Relaxed point defects in Zr4GaSi3 (Cm)

Each is one defect in a periodic cell, named by the atoms that it adds and removes. Nearby atoms may have rearranged, and its site needn't be the most stable one. Unless it was free, the lattice is the bulk crystal's, which may come from another functional.

One Zr vacancy (Ga6Si18Zr23), relaxed in r2SCAN:
47
Lattice="1.8976 7.5557 -5.0149 -7.6011 7.5557 -0.0003 0.0053 3.7779 10.03" pbc="T T T"
Si 0.008 9.435 -4.246
Si -3.805 13.225 -4.211
Zr -1.926 11.317 -3.604
Zr -5.717 15.11 -3.59
Zr -3.796 9.445 -1.474
Zr -0.003 9.431 -1.467
Zr 0 5.682 -1.432
Zr -3.796 13.211 -1.431
Ga -1.891 3.791 -0.807
Ga -5.701 7.565 -0.814
Si -1.911 7.562 -0.792
Si -5.712 11.327 -0.789
Ga -1.893 11.323 -0.823
Ga -5.688 15.114 -0.813
Si -1.902 5.672 0.824
Si -5.706 9.442 0.802
Si -1.902 9.442 0.793
Si -5.703 13.222 0.8
Si -1.917 13.222 0.794
Si -5.701 17.003 0.805
Zr 0.002 7.554 1.407
Zr -3.837 11.335 1.403
Zr 0.013 3.777 1.471
Zr -3.796 7.555 1.469
Zr 0.032 11.354 1.454
Zr -3.792 15.122 1.469
Zr -1.904 5.666 3.584
Zr -5.721 9.454 3.565
Zr -5.698 13.214 3.581
Zr -1.893 13.233 3.56
Zr -5.68 17.006 3.565
Si -0.006 3.781 4.234
Si -3.753 7.588 4.242
Ga -0.11 7.655 4.164
Ga -3.663 11.229 4.159
Si -0.066 11.293 4.224
Si -3.811 15.106 4.23
Si 0.015 5.689 5.777
Si -3.79 9.438 5.829
Si -0.002 9.45 5.821
Si -3.806 13.197 5.768
Zr -1.913 7.552 6.437
Zr -5.702 11.323 6.43
Zr -1.882 11.335 6.476
Zr -5.683 15.121 6.479
Zr -0.006 5.667 8.573
Zr -3.805 9.447 8.607

One Ga vacancy (Ga5Si18Zr24, net moment 1.1 μB), relaxed in r2SCAN:
47
Lattice="1.8976 7.5557 -5.0149 -7.6011 7.5557 -0.0003 0.0053 3.7779 10.03" pbc="T T T"
Si 0.005 9.449 -4.223
Si -3.808 13.221 -4.223
Zr -1.917 11.333 -3.592
Zr -5.72 15.109 -3.571
Zr -3.802 9.449 -1.45
Zr 0.037 5.684 -1.444
Zr 0.028 9.433 -1.442
Zr -3.84 13.227 -1.441
Ga -1.88 3.789 -0.817
Ga -5.695 7.552 -0.805
Si -1.878 7.557 -0.785
Si -5.709 11.331 -0.764
Ga -1.896 11.334 -0.822
Si -5.698 13.266 0.713
Si -5.696 16.959 0.715
Si -1.897 5.665 0.793
Si -5.706 9.431 0.803
Si -1.902 9.448 0.791
Si -1.9 13.216 0.793
Zr 0.009 7.556 1.396
Zr -3.827 11.332 1.425
Zr 0.028 3.778 1.482
Zr -3.783 7.554 1.477
Zr 0.025 11.331 1.47
Zr -3.79 15.113 1.461
Zr -5.705 13.206 3.546
Zr -5.699 17.014 3.547
Zr -1.904 5.674 3.567
Zr -5.744 9.432 3.577
Zr -1.908 9.435 3.562
Zr -1.899 13.228 3.563
Si -0.008 3.779 4.245
Si -3.84 7.554 4.237
Ga 0.012 7.561 4.19
Ga -3.807 11.321 4.197
Si -0.002 11.334 4.236
Si -3.812 15.112 4.228
Si 0.005 5.679 5.805
Si -3.797 9.448 5.81
Si 0.008 9.445 5.804
Si -3.803 13.219 5.801
Zr -1.914 7.557 6.438
Zr -5.723 11.335 6.444
Zr -1.875 11.333 6.485
Zr -5.681 15.114 6.5
Zr 0.008 5.664 8.58
Zr -3.792 9.442 8.58

One Si vacancy (Ga6Si17Zr24, net moment 1.2 μB), relaxed in r2SCAN:
47
Lattice="1.8976 7.5557 -5.0149 -7.6011 7.5557 -0.0003 0.0053 3.7779 10.03" pbc="T T T"
Si -0.004 9.438 -4.22
Si -3.795 13.227 -4.216
Zr -1.912 11.336 -3.564
Zr -5.709 15.116 -3.593
Zr -0.016 5.671 -1.454
Zr -3.779 13.206 -1.451
Zr -3.799 9.447 -1.446
Zr -0.005 9.436 -1.446
Ga -1.897 3.764 -0.81
Ga -5.695 7.55 -0.815
Si -5.713 11.338 -0.781
Ga -5.686 15.104 -0.817
Si -1.912 7.586 -0.726
Ga -1.89 11.26 -0.704
Si -1.902 5.669 0.779
Si -5.659 9.445 0.792
Si -5.709 13.228 0.8
Si -1.901 13.214 0.779
Si -5.746 17.001 0.792
Zr -0.022 7.535 1.41
Zr -3.825 11.372 1.423
Zr 0.02 3.774 1.466
Zr -3.778 7.535 1.464
Zr 0.027 11.374 1.477
Zr -3.789 15.115 1.467
Zr -1.902 13.224 3.549
Zr -1.921 5.663 3.555
Zr -5.699 9.449 3.562
Zr -1.903 9.444 3.583
Zr -5.7 13.22 3.555
Zr -5.708 17.007 3.563
Si -0.003 3.782 4.231
Si -3.802 7.565 4.224
Ga -0.002 7.553 4.19
Ga -3.792 11.337 4.201
Si -0.013 11.333 4.231
Si -3.805 15.112 4.236
Si 0.006 5.67 5.806
Si -3.801 9.448 5.803
Si 0.002 9.443 5.803
Si -3.794 13.221 5.808
Zr -1.915 7.558 6.436
Zr -5.719 11.327 6.437
Zr -1.883 11.324 6.494
Zr -5.682 15.112 6.487
Zr 0.004 5.658 8.577
Zr -3.789 9.434 8.575
